Relaxed structures: I4/mcm SrS2(112) on Cmc21 SrBi2Ta2O9(100)

2 cells of SrS2(112) on 3 of SrBi2Ta2O9(100), with [11-1] along [010]; the film is strained by −4.0% and −4.1% in the plane and +2.9% along its normal. The learned potential PET-MAD placed the film on the substrate, for up to three pairs of terminations. DFT then relaxed up to 6 Å on each side of the interface, with the rest of the substrate held and the rest of the film rigid, and the same atoms of each slab alone.

The interface (24 Bi, 108 O, 56 S, 40 Sr and 24 Ta atoms), relaxed in r2SCAN+rVV10:
252
Lattice="0 5.5331 0 -16.554 0 0 0 0 60.48" pbc="T T F"
O -15.161 0.342 7.483
O -9.643 0.342 7.483
O -4.125 0.342 7.483
O -12.399 5.213 7.483
O -6.881 5.213 7.483
O -1.363 5.213 7.483
Bi -11.257 0.95 8.592
Bi -5.739 0.95 8.592
Bi -0.221 0.95 8.592
Bi -14.017 4.596 8.58
Bi -8.499 4.596 8.58
Bi -2.981 4.596 8.58
O -13.682 0.779 9.893
O -8.164 0.779 9.893
O -2.646 0.779 9.893
O -16.439 4.758 9.893
O -10.921 4.758 9.893
O -5.403 4.758 9.893
O -12.26 2.709 11.633
O -6.742 2.709 11.633
O -1.224 2.709 11.633
O -15.021 2.82 11.639
O -9.503 2.82 11.639
O -3.985 2.82 11.639
Ta -13.72 1.353 11.694
Ta -8.202 1.353 11.694
Ta -2.684 1.353 11.694
Ta -16.48 4.178 11.693
Ta -10.962 4.178 11.693
Ta -5.444 4.178 11.693
O -15.109 0.042 12.153
O -9.591 0.042 12.153
O -4.073 0.042 12.153
O -12.349 5.49 12.154
O -6.831 5.49 12.154
O -1.313 5.49 12.154
Sr -16.52 1.392 13.77
Sr -11.002 1.392 13.77
Sr -5.484 1.392 13.77
O -13.663 1.611 13.77
O -8.145 1.611 13.77
O -2.627 1.611 13.77
O -16.422 3.922 13.77
O -10.904 3.922 13.77
O -5.386 3.922 13.77
Sr -13.761 4.141 13.77
Sr -8.243 4.141 13.77
Sr -2.725 4.141 13.77
O -15.144 0.084 15.483
O -9.626 0.084 15.483
O -4.108 0.084 15.483
O -12.385 5.449 15.483
O -6.867 5.449 15.483
O -1.349 5.449 15.483
Ta -13.722 1.373 15.872
Ta -8.204 1.373 15.872
Ta -2.686 1.373 15.872
O -12.19 2.648 15.872
O -6.672 2.648 15.872
O -1.154 2.648 15.872
O -14.949 2.885 15.872
O -9.431 2.885 15.872
O -3.913 2.885 15.872
Ta -16.48 4.16 15.872
Ta -10.963 4.16 15.872
Ta -5.444 4.16 15.872
O -13.643 1.032 17.72
O -8.125 1.032 17.72
O -2.607 1.032 17.72
O -16.402 4.501 17.72
O -10.884 4.501 17.72
O -5.366 4.501 17.72
Bi -11.249 1.216 18.715
Bi -5.731 1.216 18.715
Bi -0.213 1.216 18.715
Bi -14.008 4.317 18.715
Bi -8.49 4.317 18.715
Bi -2.972 4.317 18.715
O -12.499 2.712 19.927
O -6.981 2.712 19.927
O -1.463 2.712 19.927
O -15.258 2.821 19.927
O -9.74 2.821 19.927
O -4.222 2.821 19.927
O -15.258 0.055 19.992
O -9.74 0.055 19.992
O -4.222 0.055 19.992
O -12.499 5.478 19.992
O -6.981 5.478 19.992
O -1.463 5.478 19.992
Bi -14.008 1.55 21.203
Bi -8.49 1.55 21.203
Bi -2.972 1.55 21.203
Bi -11.249 3.983 21.203
Bi -5.731 3.983 21.203
Bi -0.213 3.983 21.203
O -16.402 1.734 22.198
O -10.884 1.734 22.198
O -5.366 1.734 22.198
O -13.643 3.799 22.198
O -8.125 3.799 22.198
O -2.607 3.799 22.198
O -14.949 0.118 24.047
O -9.431 0.118 24.047
O -3.913 0.118 24.047
Ta -16.48 1.393 24.046
Ta -10.963 1.393 24.046
Ta -5.444 1.393 24.046
Ta -13.722 4.14 24.046
Ta -8.204 4.14 24.046
Ta -2.686 4.14 24.046
O -12.19 5.415 24.047
O -6.672 5.415 24.047
O -1.154 5.415 24.047
O -12.385 2.682 24.435
O -6.867 2.682 24.435
O -1.349 2.682 24.435
O -15.144 2.851 24.435
O -9.626 2.851 24.435
O -4.108 2.851 24.435
O -16.422 1.156 26.148
O -10.904 1.156 26.148
O -5.386 1.156 26.148
Sr -13.761 1.375 26.148
Sr -8.243 1.375 26.148
Sr -2.725 1.375 26.148
Sr -16.52 4.158 26.148
Sr -11.002 4.158 26.148
Sr -5.484 4.158 26.148
O -13.663 4.378 26.148
O -8.145 4.378 26.148
O -2.627 4.378 26.148
O -12.349 2.714 27.815
O -6.831 2.72 27.754
O -1.31 2.727 27.802
O -15.121 2.812 27.768
O -9.601 2.805 27.836
O -4.09 2.822 27.841
Ta -16.46 1.406 28.211
Ta -10.96 1.375 28.237
Ta -5.457 1.4 28.217
Ta -2.678 4.141 28.232
O -9.502 0.036 28.281
O -15.025 0.052 28.27
O -3.986 0.076 28.278
Ta -13.72 4.106 28.258
Ta -8.196 4.105 28.25
O -12.251 5.452 28.274
O -6.727 5.466 28.251
O -1.214 5.494 28.255
O -8.018 3.623 30.048
O -2.572 3.714 30.035
O -10.96 1.848 30.074
O -16.398 1.933 30.064
O -5.548 1.912 30.069
O -13.765 3.609 30.051
Bi -11.066 3.773 30.996
Bi -5.594 3.872 30.96
Bi -0.04 3.863 30.976
Bi -2.779 1.773 31.376
Bi -8.145 1.846 31.739
Bi -13.963 1.875 31.712
O -4.145 3.038 32.243
O -1.32 2.907 32.304
O -12.386 3.027 32.391
O -9.634 3.119 32.353
O -15.206 3.365 32.522
O -6.842 3.304 32.557
S -2.745 0.135 33.695
S -10.989 0.192 33.694
S -5.833 0.721 34.391
S -14.112 0.98 34.376
S -7.895 0.968 34.376
S -16.173 0.742 34.458
Sr -4.869 3.514 34.459
Sr -0.581 3.53 34.479
Sr -13.069 3.807 34.54
Sr -8.939 3.798 34.539
S -11.002 1.642 35.217
S -2.72 1.562 35.229
S -15.117 3.184 36.708
S -6.886 3.176 36.697
Sr -4.8 1.148 37.394
Sr -0.644 1.15 37.406
Sr -13.052 1.212 37.427
Sr -8.955 1.208 37.432
S -3.772 3.916 37.425
S -1.68 3.916 37.423
S -12.044 3.976 37.461
S -9.957 3.974 37.458
S -15.127 4.691 38.167
S -6.874 4.686 38.156
S -11.003 0.764 39.622
S -2.726 0.764 39.622
Sr -8.932 4.273 40.35
Sr -0.655 4.273 40.35
S -16.184 1.501 40.354
S -14.094 1.531 40.352
S -7.907 1.501 40.354
S -5.816 1.531 40.352
Sr -13.068 4.289 40.357
Sr -4.791 4.289 40.357
S -10.997 2.265 41.086
S -2.72 2.265 41.086
S -15.142 3.868 42.563
S -6.865 3.868 42.563
Sr -13.071 1.844 43.291
Sr -4.794 1.844 43.291
Sr -8.929 1.859 43.298
Sr -0.652 1.859 43.298
S -12.045 4.604 43.295
S -9.955 4.635 43.293
S -3.768 4.604 43.295
S -1.678 4.635 43.293
S -15.136 5.369 44.027
S -6.859 5.369 44.027
S -11.003 1.439 45.504
S -2.726 1.439 45.504
S -16.184 2.175 46.236
S -14.094 2.206 46.233
S -7.907 2.175 46.236
S -5.816 2.206 46.233
Sr -8.932 4.948 46.231
Sr -0.655 4.948 46.231
Sr -13.068 4.963 46.239
Sr -4.791 4.963 46.239
S -10.997 2.94 46.968
S -2.72 2.94 46.968
S -15.137 4.52 48.408
S -6.86 4.52 48.408
Sr -13.078 2.527 49.183
Sr -8.918 2.521 49.179
Sr -4.801 2.527 49.183
Sr -0.641 2.521 49.179
S -12.041 5.306 49.17
S -9.955 5.298 49.167
S -3.764 5.306 49.17
S -1.678 5.298 49.167
S -15.138 0.466 49.901
S -6.861 0.466 49.901
S -10.996 2.217 51.452
S -2.719 2.217 51.452
Sr -13.013 0.011 52.021
Sr -8.98 0.007 52.018
Sr -4.736 0.011 52.021
Sr -0.703 0.007 52.018
S -16.183 2.792 52.099
S -14.086 2.794 52.104
S -7.906 2.792 52.099
S -5.809 2.794 52.104
S -10.998 3.638 53.007
S -2.721 3.638 53.007

The strained slab of I4/mcm SrS2(112) alone (56 S and 28 Sr atoms), relaxed in r2SCAN+rVV10:
84
Lattice="0 5.5331 0 -16.554 0 0 0 0 33.6" pbc="T T F"
S -10.998 0.022 7.107
S -2.721 0.02 7.117
S -16.184 0.892 8.024
S -14.085 0.894 8.027
S -7.907 0.899 8.029
S -5.808 0.885 8.02
Sr -13.02 3.679 8.078
Sr -8.971 3.684 8.076
Sr -4.744 3.671 8.078
Sr -0.693 3.677 8.077
S -10.994 1.481 8.643
S -2.717 1.481 8.65
S -15.133 3.231 10.195
S -6.859 3.231 10.195
Sr -13.077 1.17 10.906
Sr -8.915 1.166 10.907
Sr -4.8 1.168 10.905
Sr -0.637 1.166 10.906
S -12.04 3.926 10.929
S -9.952 3.922 10.925
S -3.763 3.924 10.93
S -1.675 3.921 10.926
S -15.134 4.702 11.692
S -6.857 4.702 11.691
S -10.997 0.755 13.13
S -2.72 0.755 13.13
S -16.178 1.491 13.863
S -14.088 1.522 13.86
S -7.901 1.491 13.863
S -5.811 1.522 13.86
Sr -13.062 4.279 13.865
Sr -8.927 4.263 13.858
Sr -4.785 4.279 13.865
Sr -0.65 4.263 13.858
S -10.991 2.256 14.595
S -2.714 2.256 14.595
S -15.136 3.859 16.071
S -6.859 3.859 16.071
Sr -13.065 1.834 16.799
Sr -8.924 1.85 16.806
Sr -4.788 1.834 16.799
Sr -0.647 1.85 16.806
S -12.039 4.595 16.803
S -9.949 4.626 16.801
S -3.762 4.595 16.803
S -1.672 4.626 16.801
S -15.13 5.36 17.535
S -6.853 5.36 17.535
S -10.997 1.43 19.012
S -2.72 1.43 19.012
S -16.178 2.166 19.744
S -14.088 2.196 19.742
S -7.901 2.166 19.744
S -5.811 2.196 19.742
Sr -8.927 4.938 19.74
Sr -0.65 4.938 19.74
Sr -13.062 4.954 19.747
Sr -4.785 4.954 19.747
S -10.991 2.931 20.476
S -2.714 2.931 20.476
S -15.131 4.51 21.916
S -6.854 4.51 21.916
Sr -13.072 2.518 22.691
Sr -8.912 2.511 22.688
Sr -4.795 2.518 22.691
Sr -0.635 2.511 22.688
S -12.036 5.296 22.678
S -9.949 5.288 22.676
S -3.759 5.296 22.678
S -1.672 5.288 22.676
S -15.132 0.456 23.409
S -6.855 0.456 23.409
S -10.991 2.208 24.96
S -2.714 2.208 24.96
Sr -13.007 0.001 25.529
Sr -4.73 0.001 25.529
Sr -8.974 5.531 25.527
Sr -0.697 5.531 25.527
S -16.177 2.782 25.607
S -14.081 2.785 25.613
S -7.9 2.782 25.607
S -5.804 2.785 25.613
S -10.992 3.629 26.516
S -2.716 3.629 26.516
